Relaxed structures: Pnma TcP3(100) on P21/m Zn3Mo2O9(001)

7 cells of TcP3(100) on 2 of Zn3Mo2O9(001), with [02-1] along [100]; the film is strained by +3.2% and −4.8% in the plane and +0.1% along its normal. The learned potential PET-MAD placed the film on the substrate, for up to three pairs of terminations. DFT then relaxed up to 6 Å on each side of the interface, with the rest of the substrate held and the rest of the film rigid, and the same atoms of each slab alone.

The interface (Mo24O108P126Tc42Zn36), relaxed in r2SCAN+rVV10:
336
Lattice="0 7.7214 0 -14.1818 0 0 0 0 57.6" pbc="T T F"
O -8.863 0.203 6.688
O -1.772 0.203 6.688
O -13.928 2.396 7.041
O -10.89 2.394 7.034
O -6.838 2.396 7.041
O -3.799 2.394 7.034
O -10.39 5.528 7.039
O -7.338 5.529 7.042
O -3.299 5.528 7.039
O -0.247 5.529 7.042
Zn -8.866 2.044 7.22
Zn -1.775 2.044 7.22
O -12.41 7.71 7.268
O -5.319 7.71 7.268
Zn -12.41 5.798 7.381
Zn -5.32 5.798 7.381
Mo -8.864 6.35 7.483
Mo -1.773 6.35 7.483
Mo -12.408 1.704 7.675
Mo -5.318 1.704 7.675
O -8.872 2.271 9.112
O -1.781 2.271 9.112
O -12.403 5.024 9.139
O -5.313 5.024 9.139
O -8.866 6.626 9.224
O -1.776 6.626 9.224
O -12.405 1.819 9.435
O -5.315 1.819 9.435
Mo -8.863 2.496 10.841
Mo -1.772 2.496 10.841
Mo -12.407 5.426 10.851
Mo -5.316 5.426 10.851
O -8.856 4.222 11.139
O -1.766 4.222 11.139
Zn -8.864 6.159 11.119
Zn -1.773 6.159 11.119
O -13.838 6.393 11.264
O -10.977 6.393 11.265
O -6.747 6.393 11.264
O -3.886 6.393 11.265
Zn -12.409 1.985 11.383
Zn -5.318 1.985 11.383
O -10.304 1.727 11.536
O -7.421 1.722 11.528
O -3.213 1.727 11.536
O -0.33 1.722 11.528
O -12.409 3.917 11.751
O -5.318 3.917 11.751
Zn -10.636 0.067 12.929
Zn -7.091 0.067 12.929
Zn -3.545 0.067 12.929
Zn 0 0.067 12.929
O -8.864 7.024 12.883
O -1.773 7.024 12.883
O -12.409 0.83 12.975
O -5.318 0.83 12.975
O -8.864 3.938 14.107
O -1.773 3.938 14.107
O -13.841 6.18 14.411
O -10.977 6.18 14.411
O -6.75 6.18 14.411
O -3.886 6.18 14.411
Zn -8.864 5.861 14.45
Zn -1.773 5.861 14.45
O -10.296 1.468 14.576
O -7.431 1.468 14.576
O -3.205 1.468 14.576
O -0.34 1.468 14.576
Zn -12.409 1.767 14.685
Zn -5.318 1.767 14.685
O -12.409 3.695 14.859
O -5.318 3.695 14.859
Mo -8.864 2.427 15.016
Mo -1.773 2.427 15.016
Mo -12.409 5.428 15.153
Mo -5.318 5.428 15.153
O -8.864 5.999 16.386
O -1.773 5.999 16.386
O -12.409 1.165 16.543
O -5.318 1.165 16.543
O -8.864 2.796 16.734
O -1.773 2.796 16.734
O -12.409 5.683 16.89
O -5.318 5.683 16.89
Mo -8.864 6.253 18.124
Mo -1.773 6.253 18.124
Mo -12.409 1.534 18.261
Mo -5.318 1.534 18.261
O -8.864 0.266 18.418
O -1.773 0.266 18.418
Zn -8.864 2.194 18.592
Zn -1.773 2.194 18.592
O -13.841 2.492 18.701
O -10.976 2.492 18.701
O -6.751 2.492 18.701
O -3.886 2.492 18.701
Zn -12.409 5.821 18.826
Zn -5.318 5.821 18.826
O -10.296 5.502 18.866
O -7.432 5.502 18.866
O -3.205 5.502 18.866
O -0.341 5.502 18.866
O -12.409 0.023 19.169
O -5.318 0.023 19.169
O -8.864 3.13 20.301
O -1.773 3.13 20.301
Zn -10.636 3.894 20.348
Zn -7.091 3.894 20.348
Zn -3.545 3.894 20.348
Zn 0 3.894 20.348
O -12.409 4.658 20.394
O -5.318 4.658 20.394
O -8.864 0.044 21.526
O -1.773 0.044 21.526
O -13.841 2.286 21.829
O -10.977 2.286 21.829
O -6.75 2.286 21.829
O -3.886 2.286 21.829
Zn -8.864 1.967 21.869
Zn -1.773 1.967 21.869
O -10.296 5.296 21.994
O -7.431 5.296 21.994
O -3.205 5.296 21.994
O -0.34 5.296 21.994
Zn -12.409 5.594 22.104
Zn -5.318 5.594 22.104
O -12.409 7.522 22.278
O -5.318 7.522 22.278
Mo -8.864 6.254 22.434
Mo -1.773 6.254 22.434
Mo -12.409 1.534 22.571
Mo -5.318 1.534 22.571
O -9.082 1.924 23.777
O -1.912 1.982 23.844
O -5.264 4.887 23.916
O -12.431 4.925 23.954
O -8.842 6.641 24.136
O -1.711 6.587 24.149
O -12.38 1.79 24.309
O -5.279 1.811 24.31
Mo -9.003 2.316 25.472
Mo -1.831 2.287 25.561
O -9.068 4.062 25.572
Mo -5.233 5.467 25.573
Mo -12.368 5.338 25.659
O -1.786 4.019 25.754
Zn -8.849 5.912 25.941
O -3.78 6.413 25.927
O -6.59 6.561 25.872
O -7.436 1.72 26.041
Zn -1.707 5.928 26.048
O -10.974 6.368 25.998
O -13.797 6.29 26.122
O -0.276 1.599 26.161
Zn -5.351 2.206 26.249
Zn -12.373 1.977 26.278
O -10.365 1.544 26.368
O -3.321 1.647 26.417
O -12.304 3.864 26.636
O -5.323 4.078 26.661
Zn -7.115 0.119 27.36
Zn -0.083 0.096 27.525
O -8.678 6.903 27.497
O -1.748 7.051 27.583
Zn -3.51 7.697 27.592
Zn -10.44 7.577 27.706
O -12.355 0.643 28.001
O -5.909 1.526 28.091
P -8.695 3.504 29.168
P -2.584 4.57 29.24
P -0.603 2.488 29.28
P -10.764 5.817 29.379
P -4.602 6.845 29.414
P -12.698 0.263 29.591
P -6.52 1.334 29.577
Tc -0.722 0.235 30.289
Tc -8.755 1.325 30.279
Tc -10.897 3.602 30.277
Tc -4.736 4.623 30.278
Tc -12.934 5.774 30.348
Tc -6.857 6.874 30.304
Tc -2.778 2.453 30.356
P -7.208 4.559 30.498
P -13.295 3.505 30.632
P -1.135 5.695 30.601
P -3.125 0.197 30.691
P -11.134 1.348 30.702
P -9.221 6.822 30.663
P -5.083 2.435 30.813
P -14.09 0.827 32.304
P -8.021 1.934 32.314
P -1.93 3.025 32.327
P -10.037 4.131 32.271
P -3.964 5.216 32.29
P -12.075 6.322 32.329
P -6.002 7.41 32.311
P -7.848 4.058 32.619
P -11.911 0.726 32.695
P -5.865 1.809 32.746
P -13.934 2.946 32.682
P -1.784 5.157 32.664
P -9.894 6.248 32.69
P -3.823 7.336 32.696
P -0.645 0.254 34.307
P -8.752 1.361 34.309
P -2.669 2.461 34.32
P -10.771 3.562 34.293
P -4.699 4.664 34.302
P -12.804 5.769 34.324
P -6.727 6.865 34.318
Tc -2.954 0.222 34.798
Tc -11.058 1.325 34.798
Tc -4.98 2.429 34.798
Tc -13.084 3.531 34.798
Tc -7.006 4.635 34.798
Tc -0.928 5.738 34.798
Tc -9.032 6.841 34.798
P -5.311 0.23 35.656
P -13.415 1.333 35.656
P -7.337 2.436 35.656
P -1.259 3.539 35.656
P -9.363 4.642 35.656
P -3.285 5.745 35.656
P -11.389 6.848 35.656
P -2.273 0.779 37.003
P -10.377 1.882 37.003
P -4.299 2.985 37.003
P -12.403 4.088 37.003
P -6.325 5.191 37.003
P -0.247 6.294 37.003
P -8.351 7.397 37.003
Tc -14.098 0.774 37.858
Tc -8.02 1.877 37.858
Tc -1.942 2.981 37.858
Tc -10.046 4.083 37.858
Tc -3.968 5.187 37.858
Tc -12.072 6.29 37.858
Tc -5.994 7.393 37.858
P -11.777 0.803 38.356
P -5.699 1.907 38.356
P -13.803 3.01 38.356
P -7.725 4.113 38.356
P -1.647 5.216 38.356
P -9.751 6.319 38.356
P -3.673 7.422 38.356
P -0.74 0.134 39.976
P -8.844 1.238 39.976
P -2.766 2.341 39.976
P -10.869 3.444 39.976
P -4.792 4.547 39.976
P -12.895 5.65 39.976
P -6.817 6.753 39.976
P -2.921 0.218 40.361
P -11.025 1.321 40.361
P -4.947 2.424 40.361
P -13.051 3.527 40.361
P -6.973 4.63 40.361
P -0.895 5.733 40.361
P -8.999 6.836 40.361
P -14.173 0.657 41.981
P -8.095 1.76 41.981
P -2.018 2.863 41.981
P -10.121 3.966 41.981
P -4.044 5.069 41.981
P -12.147 6.172 41.981
P -6.069 7.275 41.981
Tc -11.85 0.689 42.48
Tc -5.772 1.792 42.48
Tc -13.876 2.895 42.48
Tc -7.798 3.998 42.48
Tc -1.72 5.101 42.48
Tc -9.824 6.204 42.48
Tc -3.746 7.308 42.48
P -9.491 0.679 43.335
P -3.413 1.782 43.335
P -11.516 2.885 43.335
P -5.438 3.988 43.335
P -13.542 5.091 43.335
P -7.465 6.194 43.335
P -1.387 7.297 43.335
P -12.527 0.126 44.686
P -6.449 1.229 44.686
P -0.371 2.332 44.686
P -8.475 3.435 44.686
P -2.397 4.538 44.686
P -10.501 5.642 44.686
P -4.423 6.745 44.686
Tc -0.707 0.139 45.54
Tc -8.811 1.242 45.54
Tc -2.733 2.345 45.54
Tc -10.837 3.448 45.54
Tc -4.759 4.551 45.54
Tc -12.863 5.654 45.54
Tc -6.785 6.758 45.54
P -3.03 0.109 46.04
P -11.134 1.212 46.04
P -5.056 2.315 46.04
P -13.16 3.418 46.04
P -7.082 4.521 46.04
P -1.004 5.624 46.04
P -9.108 6.727 46.04
P -14.087 0.719 47.657
P -8.009 1.822 47.657
P -1.931 2.925 47.657
P -10.035 4.028 47.657
P -3.957 5.131 47.657
P -12.061 6.234 47.657
P -5.983 7.338 47.657
P -11.899 0.639 48.032
P -5.821 1.742 48.032
P -13.925 2.845 48.032
P -7.847 3.948 48.032
P -1.769 5.051 48.032
P -9.873 6.154 48.032
P -3.795 7.258 48.032
P -0.622 0.172 49.691
P -8.726 1.275 49.691
P -2.648 2.378 49.691
P -10.752 3.481 49.691
P -4.674 4.584 49.691
P -12.778 5.687 49.691
P -6.7 6.79 49.691
Tc -3.003 0.108 50.011
Tc -11.107 1.211 50.011
Tc -5.029 2.314 50.011
Tc -13.133 3.417 50.011
Tc -7.055 4.52 50.011
Tc -0.977 5.623 50.011
Tc -9.081 6.726 50.011
P -5.218 0.143 50.906
P -13.322 1.246 50.906
P -7.244 2.349 50.906
P -1.166 3.452 50.906
P -9.27 4.555 50.906
P -3.192 5.658 50.906
P -11.296 6.761 50.906
